Relaxed surfaces of Sr2Ba2As3 (I213)

Miller indices refer to the conventional cell with roughly a = 9.7 Å. A slab's termination, or an adsorbate's site, needn't be the most stable one. Unless it was free, the lattice is the bulk crystal's, which may come from another functional.

A (100) slab (18 As, 12 Ba and 12 Sr atoms), relaxed in r2SCAN with the first 16 atoms held:
42
Lattice="9.7129 0 0 0 9.7129 0 0 0 30.3694" pbc="T T F"
As 1.322 0 12.756
As 8.391 4.856 12.756
Ba 1.733 6.589 13.452
Ba 7.98 7.98 13.452
As 4.856 7.285 13.863
Sr 4.18 0.677 14.508
Sr 5.533 4.18 14.508
As 7.285 1.322 15.185
As 2.428 3.535 15.185
Sr 0.677 0.677 15.862
Sr 9.036 4.18 15.862
As 0 7.285 16.506
Ba 3.124 6.589 16.917
Ba 6.589 7.98 16.917
As 3.535 0 17.613
As 6.178 4.856 17.613
Ba 7.422 0.861 7.899
Ba 3.029 3.737 8.452
As 0.291 2.219 9.046
As 6.105 3.273 9.336
Sr 8.917 5.206 9.744
Sr 0.573 8.941 9.94
As 2.342 6.371 10.099
As 7.243 8.219 10.074
Sr 5.469 5.699 11.124
Sr 4.183 8.987 11.062
As 4.671 2.541 11.239
Ba 7.792 1.79 11.88
Ba 1.633 3.083 12.077
Ba 3.223 3.083 18.292
Ba 6.777 1.79 18.489
As 0.186 2.541 19.131
Sr 9.101 5.699 19.245
Sr 0.674 8.987 19.307
As 2.515 6.371 20.27
As 7.326 8.219 20.296
Sr 4.283 8.941 20.429
Sr 5.653 5.206 20.626
As 8.464 3.273 21.033
As 4.565 2.219 21.323
Ba 1.827 3.737 21.917
Ba 7.148 0.861 22.47

A (100) slab (18 As, 12 Ba and 12 Sr atoms), relaxed in r2SCAN with the first 17 atoms held:
42
Lattice="9.7129 0 0 0 9.7129 0 0 0 29.9584" pbc="T T F"
Ba 1.733 6.589 12.346
Ba 7.98 7.98 12.346
As 4.856 7.285 12.756
Sr 4.18 0.677 13.401
Sr 5.533 4.18 13.401
As 7.285 1.322 14.078
As 2.428 3.535 14.078
Sr 0.677 0.677 14.755
Sr 9.036 4.18 14.755
As 0 7.285 15.4
Ba 3.124 6.589 15.811
Ba 6.589 7.98 15.811
As 3.535 0 16.506
As 6.178 4.856 16.506
Ba 6.589 1.733 17.202
Ba 3.124 3.124 17.202
As 0 2.428 17.613
As 0 2.428 8.203
Sr 9.267 5.428 8.63
Sr 0.446 9.142 8.63
As 2.385 6.694 9.155
As 7.328 7.876 9.155
Sr 5.354 5.506 9.955
Sr 4.359 9.063 9.955
As 4.856 2.428 10.743
Ba 7.914 1.744 10.826
Ba 1.799 3.113 10.826
As 8.39 4.861 11.617
As 1.323 9.708 11.617
Sr 9.19 5.514 18.275
Sr 0.522 9.055 18.275
As 2.62 6.194 19.057
As 7.093 8.376 19.057
Sr 5.629 5.399 19.488
Sr 4.084 9.17 19.488
As 4.856 2.428 20.026
Ba 7.931 1.958 20.722
Ba 1.782 2.898 20.722
As 8.814 4.993 21.37
As 0.899 9.576 21.37
Ba 1.781 6.671 21.974
Ba 7.932 7.898 21.974

A (310) slab (48 As, 32 Ba and 32 Sr atoms), relaxed in r2SCAN with the first 36 atoms held:
112
Lattice="16.107 0 0 5.8571 18.5218 0 0 0 28.2322" pbc="T T F"
As 15.106 0.317 11.875
As 3.262 1.515 11.944
As 18.035 9.577 11.875
As 6.191 10.776 11.944
Ba 17.255 6.548 12.665
Ba 20.183 15.809 12.665
As 11.381 2.881 12.993
As 14.309 12.142 12.993
Ba 8.683 9.258 13.321
Ba 11.611 18.519 13.321
As 4.059 6.357 14.043
As 6.988 15.618 14.043
As 6.858 2.925 14.111
As 9.787 12.186 14.111
Sr 13.622 5.169 14.189
Sr 16.551 14.43 14.189
Sr 1.26 0.311 14.441
Ba 9.308 0.333 14.417
Sr 4.189 9.572 14.441
Ba 12.237 9.594 14.417
As 16.441 3.602 14.529
As 19.369 12.863 14.529
Sr 13.791 1.442 14.617
Ba 7.218 6.087 14.641
Sr 16.719 10.703 14.617
Ba 10.147 15.348 14.641
Sr 3.541 3.264 14.869
As 10.713 6.799 14.947
Sr 6.469 12.525 14.869
As 13.642 16.06 14.947
As 14.976 7.998 15.015
As 17.905 17.259 15.015
Ba 9.933 3.769 15.737
Ba 12.862 13.03 15.737
As 4.059 0.103 16.065
As 6.988 9.363 16.065
Ba 6.637 12.705 7.814
As 15.887 2.8 8.2
Ba 6.267 5.828 8.254
As 15.048 8.994 8.344
Sr 12.538 11.095 8.255
Ba 10.628 14.895 8.317
As 18.129 18.145 8.427
Ba 2.955 2.92 8.555
Sr 16.014 5.854 8.562
Sr 19.088 15.336 8.615
As 9.545 12.116 8.745
Sr 21.144 18.379 8.819
As 6.112 2.907 8.949
As 13.54 13.966 8.873
Sr 15.477 16.546 8.896
Sr 12.432 7.271 8.999
Sr 18.223 8.934 8.976
As 9.301 5.822 9.338
As 5.347 10.325 9.504
As 2.948 5.978 9.58
Ba 8.534 9.201 9.596
As 5.894 15.237 9.552
Ba 11.556 18.49 9.734
Ba 12.977 2.784 9.872
Ba 15.828 12.193 10.187
As 14.105 5.665 11.049
As 11.426 9.252 11.036
As 17.304 14.891 11
Sr 8.537 2.985 11.188
As 7.696 6.324 11.232
As 14.299 18.307 11.178
Sr 4.728 7.935 11.349
Ba 19.578 12.312 11.433
As 10.481 15.689 11.373
Sr 7.705 17.2 11.362
Ba 16.546 3.031 11.457
Sr 11.487 12.361 11.512
Sr 7.996 13.506 11.518
Ba 17.567 18.18 11.639
Sr 5 4.132 11.662
Ba 14.62 8.926 11.659
Sr 13.686 15.285 11.862
Sr 10.9 6.048 12.009
Ba 17.448 6.403 16.263
Ba 20.522 15.742 16.406
Sr 9.288 11.826 17.174
As 15.715 0.311 17.299
Sr 6.316 2.488 17.272
Ba 5.117 6.725 17.331
As 15.591 12.631 17.346
Sr 9.449 7.925 17.445
Sr 15.737 15.892 17.41
Sr 12.896 6.919 17.491
Sr 12.127 17.077 17.483
Ba 7.894 15.85 17.679
As 8.95 0.51 17.789
As 18.929 9.085 17.838
As 11.872 9.98 17.813
Ba 18.767 12.623 17.817
Ba 15.528 3.536 17.916
Sr 15.455 9.49 17.922
As 6.227 13.195 17.873
Sr 12.508 0.234 17.954
As 12.21 3.563 17.984
As 10.774 14.411 18.015
As 3.253 4.23 18.1
As 8.145 5.081 18.183
Ba 2.58 1.21 18.565
As 10.568 5.288 18.845
Ba 5.707 10.344 18.756
As 18.393 15.822 18.767
As 15.497 6.584 19.026
Ba 12.864 12.491 19.407
As 7.285 0.546 19.576
Sr 2.13 6.666 19.839
Ba 9.517 2.691 20.1
